Crystal record: Al4P2S3 (P-6m2)

The formula and the starting structure were drawn at random, so another structure may well be more stable.

How was it computed?
The geometry is from PBE (our DFT code, 420 eV cutoff) under symmetry constraints. Values from the machine-learned potential PET-OMAD-S and PBE+D3 (VASP) follow a separate relaxation.

Computing times, on virtual CPUs of a shared Intel Xeon (Granite Rapids) server
Method | k-points | One run
PBE (our DFT code) | 5×5×10 | 38 s on 1 CPU
PBE+D3 (VASP) | 5×5×10 | not given
r2SCAN+D3(BJ) (GPAW) | 5×5×10 | not given
PET-OMAD-S | n/a | under 1 s on 1 CPU
One run is the wall time to compute the 9-atom cell from scratch, at fixed geometry with those k-points, plus any analysis of its bands, orbitals and charges, which differs between methods.

The density of states is a broadened average over interpolated bands, and can be 20% or more from the value at the Fermi level itself. The orbitals' densities at the program's own Fermi level add up to more than the PBE density of states. Two such values in three are over 10% too low, and some by half. The formation energy's elemental references include orthorhombic P and the S8 molecule.

What does the calculation predict?
Property | PBE | PET-OMAD-S | PBE+D3
Formation energy (eV/atom) | −0.482 | −0.526 | −0.537
Volume per atom (Å³) | 19.06 | 18.55 | 18.61
Bulk modulus (GPa) | 80 | 85 | n/a
Density of states within 0.4 eV of E_F (states/eV per atom) | 0.19 | n/a | 0.18
Shear modulus (GPa) | 21 | 23 | n/a

It has no band gap in PBE.

What is known of its stability?
At 0 K, PBE finds no imaginary vibration at the zone centre, though PET-OMAD-S finds a vibration that is very soft or unstable.

Where are the atoms?
The crystal is hexagonal (P-6m2). Its primitive cell in POSCAR format:
Al4P2S3
1.0
7.5327 0 0
-3.7664 6.5235 0
0 0 3.4905
Al P S
4 2 3
Direct
0.8525 0.1475 0.5
0.3333 0.6667 0
0.295 0.1475 0.5
0.8525 0.705 0.5
0 0 0
0.6667 0.3333 0.5
0.5953 0.7976 0.5
0.2024 0.4047 0.5
0.2024 0.7976 0.5